Relaxed structures from a DFT study of Hf on Si's site paired with one Si vacancy in Hf2Si (I4/mcm)

They can include metastable forms and reference structures, such as a clean host or a free molecule. Learned potentials proposed many of the starting structures, and made any amorphous part.

A periodic cell (Hf65Si30), relaxed in r2SCAN:
95
Lattice="0 13.1143 0 -13.1143 0 0 -6.5571 6.5571 10.3427" pbc="T T T"
Hf -8.798 1.041 0.034
Hf -5.515 2.242 0.034
Hf -7.596 10.873 0.034
Hf -4.314 12.074 0.034
Si -9.867 3.312 1.272
Si -3.244 3.312 1.272
Si -13.113 6.557 1.286
Si -6.556 6.557 1.285
Si -9.867 9.803 1.272
Si -3.244 9.803 1.272
Si -13.113 13.115 1.285
Hf -6.555 13.115 1.931
Hf -14.131 2.256 2.583
Hf -7.64 2.443 2.606
Hf -12.096 4.32 2.586
Hf -5.497 4.332 2.579
Hf -8.812 5.539 2.583
Hf -2.236 5.541 2.586
Hf -10.875 7.574 2.586
Hf -4.3 7.576 2.583
Hf -14.129 8.795 2.586
Hf -7.614 8.782 2.579
Hf -5.472 10.671 2.606
Hf -12.094 10.858 2.583
Hf -8.998 12.03 2.606
Hf -2.224 12.056 2.579
Hf -10.888 14.173 2.579
Hf -4.112 14.199 2.606
Si -9.868 3.302 3.897
Si -3.254 3.312 3.897
Si -13.113 6.558 3.895
Si -6.556 6.558 3.88
Si -9.857 9.803 3.897
Si -3.244 9.813 3.897
Si -13.113 13.115 3.88
Hf -7.576 10.905 5.12
Hf -4.346 12.094 5.12
Hf -8.765 14.135 5.12
Hf -5.535 15.324 5.12
Hf -14.135 4.318 5.19
Hf -7.579 4.302 5.166
Hf -10.873 5.535 5.19
Hf -4.301 5.539 5.173
Hf -15.352 7.58 5.19
Hf -8.81 7.575 5.173
Hf -12.091 8.797 5.19
Hf -5.532 8.813 5.166
Hf -14.131 10.86 5.173
Hf -10.857 12.091 5.166
Hf -15.368 14.138 5.166
Hf -12.095 15.369 5.173
Si -13.113 6.557 6.48
Si -6.556 6.557 6.464
Si -16.391 9.844 6.454
Si -9.826 9.836 6.454
Si -13.113 13.115 6.464
Si -6.556 13.115 6.473
Si -16.399 16.393 6.454
Si -9.834 16.385 6.454
Hf -7.582 8.813 7.743
Hf -5.529 10.865 7.745
Hf -15.368 12.088 7.743
Hf -8.806 12.088 7.745
Hf -17.42 14.141 7.745
Hf -10.857 14.141 7.743
Hf -7.582 15.365 7.745
Hf -5.529 17.416 7.743
Hf -15.361 5.531 7.762
Hf -8.811 5.527 7.758
Hf -17.414 7.588 7.758
Hf -10.864 7.584 7.762
Hf -14.139 8.806 7.762
Hf -12.082 10.859 7.758
Hf -14.143 15.37 7.758
Hf -12.086 17.423 7.762
Si -6.556 6.558 9.04
Si -16.393 9.84 9.048
Si -9.83 9.838 9.048
Si -13.113 13.115 9.04
Si -6.556 13.115 9.009
Si -16.396 16.392 9.048
Si -9.832 16.389 9.048
Si -13.113 6.557 9.134
Hf -8.791 7.593 10.332
Hf -18.649 8.812 10.331
Hf -14.148 10.879 10.332
Hf -7.573 10.876 10.328
Hf -17.432 12.098 10.328
Hf -10.859 12.093 10.331
Hf -15.367 14.136 10.331
Hf -8.794 14.132 10.328
Hf -12.077 15.35 10.332
Hf -18.653 15.353 10.328
Hf -7.577 17.418 10.331
Hf -17.435 18.636 10.332

A periodic cell (Hf65Si30), relaxed in r2SCAN:
95
Lattice="0 13.1143 0 -13.1143 0 0 -6.5571 6.5571 10.3427" pbc="T T T"
Hf -2.244 7.578 0.002
Hf -12.088 8.802 0
Hf -5.524 8.791 0.001
Hf -1.027 10.868 0
Hf -10.858 12.094 0.007
Si -3.261 3.288 1.29
Si -13.099 6.543 1.291
Si -6.569 6.542 1.291
Si -9.844 9.82 1.291
Si -3.271 9.829 1.291
Si -13.098 13.127 1.29
Hf -6.623 13.183 1.291
Hf -14.124 2.259 2.585
Hf -12.057 4.3 2.604
Hf -5.536 4.303 2.575
Hf -8.808 5.488 2.608
Hf -2.244 5.532 2.581
Hf -10.85 7.557 2.584
Hf -4.309 7.585 2.581
Hf -14.134 8.802 2.58
Hf -7.593 8.796 2.583
Hf -5.502 10.84 2.626
Hf -12.079 10.866 2.584
Hf -2.233 12.082 2.581
Hf -10.865 14.175 2.607
Hf -4.257 14.171 2.633
Hf -7.67 2.335 2.686
Hf -8.877 12.046 2.658
Si -9.859 3.284 3.935
Si -3.276 3.293 3.882
Si -6.56 6.55 3.872
Si -13.108 6.55 3.866
Si -9.84 9.81 3.889
Si -3.265 9.836 3.874
Si -13.106 13.118 3.874
Si -6.563 13.12 3.94
Hf -15.36 7.583 5.144
Hf -14.138 4.313 5.155
Hf -7.586 4.31 5.189
Hf -10.87 5.535 5.176
Hf -4.308 5.531 5.168
Hf -8.801 7.575 5.167
Hf -12.087 8.799 5.156
Hf -5.526 8.808 5.153
Hf -14.136 10.865 5.156
Hf -7.587 10.852 5.189
Hf -10.866 12.081 5.166
Hf -4.29 12.088 5.181
Hf -15.358 14.148 5.165
Hf -8.823 14.141 5.207
Hf -12.095 15.363 5.186
Hf -5.53 15.379 5.188
Si -13.116 6.557 6.443
Si -6.555 6.556 6.462
Si -16.391 9.84 6.461
Si -9.831 9.832 6.462
Si -13.112 13.113 6.462
Si -6.556 13.118 6.481
Si -16.392 16.393 6.462
Si -9.839 16.393 6.463
Hf -15.377 5.532 7.736
Hf -17.423 7.587 7.736
Hf -10.851 7.588 7.735
Hf -14.14 8.824 7.718
Hf -5.534 10.871 7.748
Hf -15.362 12.096 7.739
Hf -12.087 17.405 7.744
Hf -8.807 5.527 7.771
Hf -7.574 8.802 7.758
Hf -12.08 10.867 7.758
Hf -8.797 12.088 7.768
Hf -17.426 14.14 7.769
Hf -10.864 14.137 7.768
Hf -14.147 15.36 7.76
Hf -7.581 15.361 7.781
Hf -5.53 17.424 7.756
Si -13.119 6.564 8.984
Si -9.809 9.841 9.035
Si -16.396 9.86 8.99
Si -16.406 16.391 9.042
Si -6.549 6.562 9.053
Si -13.117 13.107 9.05
Si -6.549 13.11 9.059
Si -9.835 16.381 9.051
Hf -15.447 7.67 10.239
Hf -8.795 7.594 10.342
Hf -18.601 8.809 10.317
Hf -12.044 8.879 10.266
Hf -14.174 10.867 10.317
Hf -7.556 10.851 10.341
Hf -17.413 12.058 10.321
Hf -10.865 12.08 10.341
Hf -15.372 14.126 10.34
Hf -14.17 17.373 10.291
Hf -10.839 18.617 10.299

A periodic cell (Hf65Si30), relaxed in r2SCAN:
95
Lattice="0 13.1143 0 -13.1143 0 0 -6.5571 6.5571 10.3427" pbc="T T T"
Hf -2.239 1.037 -0.001
Hf -1.02 4.31 0.002
Hf -4.31 5.521 0.001
Hf -8.801 7.59 0.001
Hf -2.249 7.579 0.01
Hf -12.087 8.805 -0.001
Hf -5.518 8.8 0.01
Hf -1.029 10.864 0.009
Hf -10.875 12.081 0.004
Si -9.857 3.296 1.257
Si -3.266 3.288 1.295
Si -13.109 6.554 1.294
Si -6.559 6.553 1.296
Si -9.843 9.828 1.294
Si -3.266 9.826 1.3
Si -13.109 13.119 1.292
Hf -6.578 13.156 1.3
Hf -14.131 2.259 2.583
Hf -12.066 4.305 2.559
Hf -5.548 4.294 2.583
Hf -8.807 5.505 2.564
Hf -2.243 5.533 2.588
Hf -10.851 7.565 2.584
Hf -4.308 7.587 2.587
Hf -14.132 8.803 2.589
Hf -7.591 8.798 2.585
Hf -5.493 10.83 2.64
Hf -12.079 10.869 2.587
Hf -8.873 12.072 2.645
Hf -2.233 12.081 2.587
Hf -10.877 14.177 2.562
Hf -4.254 14.175 2.643
Hf -7.714 2.33 2.679
Si -3.275 3.295 3.886
Si -13.098 6.545 3.871
Si -6.564 6.547 3.875
Si -9.835 9.819 3.887
Si -3.26 9.835 3.887
Si -13.1 13.127 3.878
Si -6.571 13.125 3.949
Hf -14.119 4.297 5.156
Hf -7.605 4.313 5.197
Hf -10.856 5.492 5.17
Hf -4.308 5.533 5.169
Hf -15.353 7.58 5.156
Hf -8.814 7.563 5.168
Hf -12.085 8.8 5.155
Hf -5.525 8.805 5.164
Hf -14.132 10.869 5.168
Hf -7.586 10.852 5.19
Hf -10.856 12.093 5.171
Hf -4.294 12.088 5.191
Hf -15.357 14.148 5.167
Hf -8.826 14.157 5.228
Hf -12.054 15.365 5.187
Hf -5.542 15.39 5.189
Si -13.105 6.551 6.436
Si -6.557 6.557 6.459
Si -16.389 9.837 6.454
Si -9.833 9.833 6.459
Si -13.108 13.12 6.458
Si -6.559 13.117 6.479
Si -16.39 16.395 6.459
Si -9.825 16.386 6.489
Hf -15.373 5.528 7.728
Hf -17.419 7.591 7.742
Hf -10.85 7.583 7.726
Hf -14.14 8.82 7.726
Hf -7.58 8.803 7.749
Hf -15.363 12.094 7.741
Hf -12.083 17.404 7.734
Hf -5.532 17.425 7.748
Hf -8.804 5.528 7.763
Hf -12.079 10.866 7.753
Hf -5.531 10.868 7.752
Hf -8.798 12.089 7.762
Hf -17.427 14.144 7.76
Hf -10.864 14.134 7.762
Hf -14.142 15.362 7.75
Hf -7.574 15.36 7.781
Si -13.108 6.555 8.985
Si -6.556 6.556 9.046
Si -9.816 9.838 9.033
Si -16.396 9.857 9.039
Si -13.113 13.114 9.048
Si -16.406 16.392 9.035
Si -9.831 16.377 9.027
Si -6.556 13.114 9.055
Hf -15.424 7.626 10.264
Hf -18.643 8.806 10.324
Hf -12.042 8.868 10.277
Hf -14.15 10.875 10.331
Hf -17.422 12.098 10.326
Hf -14.176 17.377 10.285
Hf -10.819 18.604 10.297

A periodic cell (Hf65Si30), relaxed in r2SCAN:
95
Lattice="0 13.1143 0 -13.1143 0 0 -6.5571 6.5571 10.3427" pbc="T T T"
Hf -5.475 2.302 0.003
Hf -7.588 10.868 0.038
Hf -4.305 12.072 0.027
Si -3.202 3.343 1.238
Si -9.903 9.731 1.218
Si -13.188 13.088 1.232
Si -13.094 6.544 1.275
Si -6.549 6.579 1.256
Si -3.253 9.803 1.268
Hf -6.548 13.191 2.038
Hf -14.132 2.268 2.579
Hf -7.239 2.858 2.583
Hf -12.058 4.313 2.603
Hf -5.303 4.515 2.581
Hf -8.791 5.556 2.599
Hf -2.21 5.557 2.579
Hf -10.87 7.53 2.577
Hf -4.291 7.586 2.579
Hf -14.134 8.785 2.577
Hf -7.634 8.766 2.572
Hf -5.505 10.651 2.586
Hf -12.119 10.85 2.579
Hf -9.03 11.775 2.579
Hf -2.269 12.058 2.571
Hf -11.21 14.179 2.582
Si -8.793 14.188 2.6
Hf -4.087 14.265 2.595
Si -9.803 3.259 3.848
Si -3.211 3.339 3.921
Si -13.103 6.551 3.892
Si -6.547 6.584 3.894
Si -9.895 9.732 3.935
Si -3.256 9.816 3.881
Si -13.191 13.082 3.921
Hf -7.591 10.893 5.119
Hf -4.353 12.096 5.09
Hf -5.494 15.37 5.148
Hf -14.11 4.33 5.195
Hf -7.559 4.343 5.214
Hf -10.871 5.531 5.195
Hf -4.276 5.57 5.2
Hf -15.335 7.599 5.178
Hf -8.804 7.553 5.176
Hf -12.106 8.784 5.198
Hf -5.53 8.826 5.164
Hf -14.151 10.848 5.164
Hf -10.886 12.068 5.155
Hf -8.752 14.147 5.198
Hf -15.385 14.151 5.174
Hf -12.085 15.365 5.179
Si -6.537 13.119 6.443
Si -9.825 16.392 6.427
Si -13.109 6.56 6.491
Si -6.543 6.573 6.471
Si -16.393 9.848 6.467
Si -9.832 9.825 6.452
Si -13.124 13.116 6.459
Si -16.377 16.418 6.467
Hf -7.578 8.815 7.741
Hf -5.527 10.868 7.726
Hf -15.368 12.095 7.737
Hf -8.793 12.092 7.722
Hf -17.415 14.146 7.735
Hf -10.849 14.148 7.737
Hf -7.575 15.367 7.735
Hf -5.521 17.426 7.74
Hf -15.348 5.548 7.789
Hf -8.816 5.527 7.757
Hf -17.413 7.592 7.758
Hf -10.866 7.588 7.768
Hf -14.133 8.807 7.764
Hf -12.08 10.87 7.763
Hf -14.139 15.376 7.759
Hf -12.078 17.43 7.769
Si -6.573 6.556 9.035
Si -16.393 9.85 9.026
Si -9.808 9.86 9.031
Si -13.098 13.134 9.025
Si -6.542 13.111 8.997
Si -16.396 16.385 9.047
Si -9.83 16.39 9.039
Si -13.105 6.58 9.18
Hf -15.38 7.649 10.321
Hf -8.812 7.604 10.317
Hf -18.64 8.803 10.288
Hf -14.136 10.916 10.253
Hf -7.539 10.877 10.311
Hf -17.422 12.059 10.309
Hf -10.832 12.124 10.295
Hf -15.372 14.103 10.315
Hf -8.77 14.145 10.321
Hf -18.666 15.338 10.312
Hf -12.074 15.363 10.315
Hf -7.593 17.406 10.322
Hf -17.457 18.63 10.336
